Relaxed structures: P-3m1 Ta2C(01-11) on P-3m1 Ba5Nb4O15(0001)

5 cells of Ta2C(01-11) on 3 of Ba5Nb4O15(0001), with [1-213] along [11-20]; the film is strained by +4.1% and −4.1% in the plane and −0.3% along its normal. The learned potential PET-MAD placed the film on the substrate, for up to three pairs of terminations. DFT then relaxed up to 6 Å on each side of the interface, with the rest of the substrate held and the rest of the film rigid, and the same atoms of each slab alone.

The interface (30 Ba, 25 C, 24 Nb, 90 O and 50 Ta atoms), relaxed in r2SCAN+rVV10:
219
Lattice="5.789 0 0 -2.8945 15.0403 0 0 0 48" pbc="T T F"
Ba 0.001 3.347 7.368
Ba 2.896 8.36 7.368
Ba 0.001 13.374 7.368
O 1.411 0.825 7.624
O 4.366 0.81 7.627
O 2.9 3.378 7.628
O 1.471 5.823 7.627
O 4.305 5.839 7.624
O 0.005 8.391 7.628
O -1.423 10.836 7.627
O 1.411 10.852 7.624
O 2.9 13.405 7.628
Nb 0 0.001 8.442
Nb 2.894 5.015 8.442
Nb -0.001 10.028 8.442
Ba 2.894 1.672 9.684
Ba -0.001 6.685 9.684
Ba 2.894 11.698 9.684
O -0.002 1.716 9.937
O 1.41 4.155 9.938
O 4.381 4.158 9.936
O 2.893 6.729 9.937
O -1.484 9.168 9.938
O 1.487 9.171 9.936
O -0.002 11.743 9.937
O -1.408 14.184 9.936
O 1.411 14.182 9.938
Nb 0 3.344 10.982
Nb 2.895 8.357 10.982
Nb 0 13.371 10.982
Ba 0 0 12.214
O 2.894 0 12.214
O 1.447 2.507 12.214
O 4.342 2.507 12.214
O 0 5.013 12.214
Ba 2.894 5.013 12.214
O -1.447 7.52 12.214
O 1.447 7.52 12.214
Ba 0 10.027 12.214
O 2.895 10.027 12.214
O -1.447 12.534 12.214
O 1.447 12.534 12.214
Nb 2.894 1.671 13.452
Nb 0 6.685 13.452
Nb 2.894 11.698 13.452
O 1.469 0.848 14.476
O 4.32 0.848 14.476
O 2.894 3.317 14.476
O 1.426 5.861 14.476
O 4.363 5.861 14.476
O 0 8.331 14.476
O -1.469 10.875 14.476
O 1.469 10.875 14.476
O 2.894 13.344 14.476
Ba 0 3.342 14.67
Ba 2.894 8.356 14.67
Ba 0 13.369 14.67
Nb 0 0 15.947
Nb 2.894 5.013 15.947
Nb 0 10.027 15.947
O 0 1.647 16.774
O 1.469 4.19 16.774
O 4.321 4.19 16.774
O 2.894 6.66 16.774
O -1.426 9.204 16.774
O 1.426 9.204 16.774
O 0 11.673 16.774
O -1.469 14.217 16.774
O 1.469 14.217 16.774
Ba 2.894 1.671 17.252
Ba 0 6.685 17.252
Ba 2.894 11.698 17.252
Ba 0 3.342 18.928
Ba 2.894 8.356 18.928
Ba 0 13.369 18.928
O 1.426 0.823 19.406
O 4.363 0.823 19.406
O 2.894 3.367 19.406
O 1.468 5.837 19.406
O 4.321 5.837 19.406
O 0 8.38 19.406
O -1.426 10.85 19.406
O 1.426 10.85 19.406
O 2.894 13.394 19.406
Nb 0 0 20.233
Nb 2.894 5.013 20.233
Nb 0 10.027 20.233
Ba 2.894 1.671 21.51
Ba 0 6.685 21.51
Ba 2.894 11.698 21.51
O 0 1.696 21.705
O 1.426 4.165 21.705
O 4.363 4.165 21.705
O 2.894 6.709 21.705
O -1.469 9.179 21.705
O 1.469 9.179 21.705
O 0 11.723 21.705
O -1.426 14.192 21.705
O 1.426 14.192 21.705
Nb 0 3.342 22.728
Nb 2.894 8.356 22.728
Nb 0 13.369 22.728
Ba 0 0 23.966
O 2.894 0 23.966
O 1.447 2.507 23.966
O 4.342 2.507 23.966
O 0 5.013 23.966
Ba 2.894 5.013 23.966
O -1.447 7.52 23.966
O 1.447 7.52 23.966
Ba 0 10.027 23.966
O 2.895 10.027 23.966
O -1.447 12.534 23.966
O 1.447 12.534 23.966
Nb 2.911 1.652 25.074
Nb -0.029 6.697 25.129
Nb 2.903 11.676 25.144
O 4.368 0.784 26.207
O 2.858 3.336 26.218
O 4.28 5.958 26.202
O 1.509 0.786 26.251
Ba 0.042 3.351 26.252
O 1.399 5.831 26.324
O -1.439 10.863 26.303
O 2.908 13.366 26.311
O -0.02 8.344 26.368
O 1.508 10.778 26.362
Ba 0.036 13.37 26.386
Ba 2.853 8.353 26.493
Nb 0.082 0.18 27.63
Nb 2.937 4.91 27.586
Nb -0.049 10.056 27.708
O 4.519 4.313 28.226
Ba 3.097 1.69 28.344
O -0.012 1.843 28.34
Ba -0.025 6.598 28.516
O 0.138 11.705 28.495
Ba 2.928 11.968 28.506
O -1.76 9.439 28.734
O 2.801 6.492 28.841
O 1.916 3.973 28.946
O -1.384 14.688 28.894
O 1.778 14.515 29.031
O 0.906 9.06 29.075
Ta 3.564 9.275 30.695
Ta 2.881 6.33 30.836
Ta 1.616 0.13 30.884
Ta 2.135 3.407 30.94
C 3.283 1.492 31.071
C -1.103 7.468 31.1
Ta 1.598 14.646 31.124
C 3.996 4.492 31.15
C -0.595 10.461 31.2
C -0.13 13.425 31.198
Ta 0.62 8.707 31.256
Ta 5.091 2.663 31.378
Ta 1.075 11.689 31.446
Ta -1.86 12.194 31.381
Ta -0.006 5.638 31.5
Ta 3.192 1.508 33.321
Ta -1.393 7.552 33.336
Ta 3.762 4.532 33.386
Ta -0.812 10.47 33.425
Ta -0.258 13.573 33.421
C 4.977 2.694 33.503
C 0.443 8.68 33.49
C 1.518 14.743 33.472
Ta 0.404 0.856 33.641
C -0.206 5.706 33.565
C 0.94 11.726 33.555
Ta 1.01 3.845 33.701
Ta 1.621 6.886 33.693
Ta 2.207 9.906 33.651
Ta 2.724 12.942 33.711
Ta 4.827 2.747 35.709
Ta -0.383 5.755 35.709
Ta 0.196 8.763 35.709
Ta 0.775 11.771 35.709
Ta 1.354 14.779 35.709
C 0.246 0.917 35.871
C 0.825 3.925 35.871
C 1.404 6.933 35.871
C 1.983 9.941 35.871
C 2.562 12.949 35.871
Ta 2.035 2.092 36.031
Ta 2.614 5.1 36.031
Ta 3.193 8.108 36.031
Ta -2.017 11.117 36.031
Ta -1.438 14.124 36.031
Ta 0.039 0.938 38.076
Ta 0.618 3.946 38.076
Ta 1.197 6.954 38.076
Ta 1.776 9.962 38.076
Ta 2.355 12.97 38.076
C 1.833 2.134 38.231
C 2.412 5.142 38.231
C 2.991 8.15 38.231
C 3.57 11.158 38.231
C -1.641 14.166 38.231
Ta 3.042 0.316 38.31
Ta 3.62 3.324 38.31
Ta 4.199 6.332 38.31
Ta -1.011 9.34 38.31
Ta -0.432 12.348 38.31
Ta 1.754 2.167 40.354
Ta 2.333 5.175 40.354
Ta 2.912 8.183 40.354
Ta 3.49 11.191 40.354
Ta -1.72 14.199 40.354
Ta 4.636 1.603 40.573
Ta -0.574 4.611 40.573
Ta 0.005 7.619 40.573
Ta 0.584 10.627 40.573
Ta 1.163 13.636 40.573
C 2.913 0.385 40.651
C 3.492 3.393 40.651
C 4.071 6.402 40.651
C -1.139 9.409 40.651
C -0.56 12.418 40.651

The strained slab of P-3m1 Ta2C(01-11) alone (25 C and 50 Ta atoms), relaxed in r2SCAN+rVV10:
75
Lattice="5.789 0 0 -2.8945 15.0403 0 0 0 23.04" pbc="T T F"
C 3.427 1.449 6.702
C 4.006 4.457 6.702
C -1.204 7.465 6.702
C -0.625 10.473 6.702
C -0.047 13.481 6.702
Ta 1.676 0.251 6.793
Ta 2.255 3.259 6.793
Ta 2.834 6.267 6.793
Ta 3.413 9.275 6.793
Ta -1.798 12.283 6.793
Ta 5.16 2.657 7.015
Ta -0.05 5.665 7.015
Ta 0.529 8.674 7.015
Ta 1.108 11.682 7.015
Ta 1.687 14.69 7.015
Ta 3.26 1.521 9.039
Ta 3.839 4.529 9.039
Ta -1.371 7.537 9.039
Ta -0.792 10.545 9.039
Ta -0.213 13.553 9.039
C 5.047 2.697 9.169
C -0.163 5.705 9.169
C 0.416 8.713 9.169
C 0.995 11.722 9.169
C 1.574 14.73 9.169
Ta 0.472 0.879 9.33
Ta 1.051 3.887 9.33
Ta 1.63 6.895 9.33
Ta 2.208 9.903 9.33
Ta 2.787 12.911 9.33
Ta 4.865 2.748 11.361
Ta -0.345 5.756 11.361
Ta 0.234 8.764 11.361
Ta 0.813 11.772 11.361
Ta 1.392 14.78 11.361
C 0.284 0.917 11.523
C 0.863 3.925 11.523
C 1.442 6.934 11.523
C 2.021 9.942 11.523
C 2.6 12.95 11.523
Ta 2.073 2.093 11.683
Ta 2.652 5.101 11.683
Ta 3.231 8.109 11.683
Ta -1.979 11.117 11.683
Ta -1.4 14.125 11.683
Ta 0.077 0.938 13.728
Ta 0.656 3.946 13.728
Ta 1.235 6.955 13.728
Ta 1.814 9.963 13.728
Ta 2.392 12.971 13.728
C 1.871 2.134 13.883
C 2.45 5.142 13.883
C 3.028 8.15 13.883
C 3.607 11.158 13.883
C -1.603 14.166 13.883
Ta 3.079 0.316 13.962
Ta 3.658 3.325 13.962
Ta 4.237 6.333 13.962
Ta -0.973 9.341 13.962
Ta -0.394 12.349 13.962
Ta 1.792 2.167 16.006
Ta 2.37 5.176 16.006
Ta 2.949 8.184 16.006
Ta 3.528 11.192 16.006
Ta -1.682 14.2 16.006
Ta 4.674 1.604 16.225
Ta -0.536 4.612 16.225
Ta 0.043 7.62 16.225
Ta 0.622 10.628 16.225
Ta 1.2 13.636 16.225
C 2.951 0.386 16.303
C 3.53 3.394 16.303
C 4.109 6.402 16.303
C -1.101 9.41 16.303
C -0.522 12.418 16.303
